Relaxed surfaces of TaRuNiB2 (Imm2)

Miller indices refer to the conventional cell with roughly a = 3.1 Å, b = 4.6 Å, c = 7.2 Å. A slab's termination, or an adsorbate's site, needn't be the most stable one. Unless it was free, the lattice is the bulk crystal's, which may come from another functional.

A (110) slab (24 B, 12 Ni, 12 Ru and 12 Ta atoms), relaxed in r2SCAN with the first 30 atoms held:
60
Lattice="5.5245 0 0 0 7.0545 0 0 0 30.6897" pbc="T T F"
Ru 3.48 1.421 11.929
Ta 0.717 2.097 11.929
Ru 0.717 4.948 11.929
Ta 3.48 5.624 11.929
B 1.79 0.008 12.713
B 4.553 3.535 12.713
Ni 2.518 3.506 13.245
Ni 5.281 7.033 13.245
B 3.246 0.008 13.777
B 0.484 3.535 13.777
Ru 1.557 1.421 14.561
Ta 4.319 2.097 14.561
Ru 4.319 4.948 14.561
Ta 1.557 5.624 14.561
B 5.392 0.008 15.345
B 2.63 3.535 15.345
Ni 0.595 3.506 15.877
Ni 3.358 7.033 15.877
B 1.323 0.008 16.409
B 4.086 3.535 16.409
Ru 5.159 1.421 17.193
Ta 2.396 2.097 17.193
Ru 2.396 4.948 17.193
Ta 5.159 5.624 17.193
B 3.469 0.008 17.976
B 0.707 3.535 17.976
Ni 4.197 3.506 18.508
Ni 1.435 7.033 18.508
B 4.925 0.008 19.04
B 2.163 3.535 19.04
B 4.403 2.308 7.959
Ni 3.507 0.18 8.113
Ni 0.446 3.488 8.224
B 3.917 3.864 8.326
B 1.647 6.958 8.654
Ru 0.017 1.204 9.268
Ta 2.532 2.143 9.278
Ta 5.312 5.63 9.303
Ru 2.52 5.013 9.415
B 3.645 0.033 10.105
B 0.951 3.621 10.133
Ni 4.443 3.495 10.573
Ni 1.668 0.001 10.74
B 5.121 0.044 11.138
B 2.432 3.512 11.155
Ta 0.494 2.099 19.824
Ta 3.276 5.593 19.823
Ru 3.207 1.405 19.857
Ru 0.48 4.932 19.865
B 1.608 7.015 20.591
B 4.345 3.517 20.659
Ni 5.041 0.021 21.053
Ni 2.317 3.513 21.162
B 0.354 3.46 21.789
B 3.101 7.012 21.769
Ru 1.418 1.332 22.177
Ru 4.285 4.992 22.215
Ta 4.176 2.046 22.396
Ta 1.464 5.555 22.38
B 5.456 0.038 23.024

A (121) slab (12 B, 6 Ni, 6 Ru and 6 Ta atoms), relaxed in r2SCAN with the first 10 atoms held:
30
Lattice="4.4801 0 0 -0.1116 6.4268 0 0 0 24.5249" pbc="T T F"
Ru 3.264 0.994 11.012
B 3.082 5.091 11.198
Ni 4.313 3.396 11.376
B 1.11 1.733 11.539
Ta 0.908 5.817 11.732
Ru 2.079 3.453 12.793
B 2.008 1.123 12.979
Ni 3.128 5.855 13.157
B 4.405 4.192 13.32
Ta 4.314 1.849 13.513
Ru 0.974 2.529 7.697
B 0.974 0.22 7.759
B 3.294 3.269 7.942
Ni 2.088 4.993 7.863
Ta 3.216 0.962 8.203
Ru 4.335 5.022 9.14
B 4.221 2.704 9.4
Ni 1.012 0.955 9.678
B 2.186 5.736 9.75
Ta 2.065 3.385 9.936
Ru 0.881 5.92 14.62
B 0.855 3.592 14.725
Ni 2.07 1.851 14.889
B 3.355 0.169 15.072
Ta 3.142 4.224 15.414
Ru 4.322 1.819 16.223
B 4.174 6.016 16.553
Ni 0.926 4.228 16.669
B 2.083 2.519 16.865
Ta 2.098 0.216 16.964
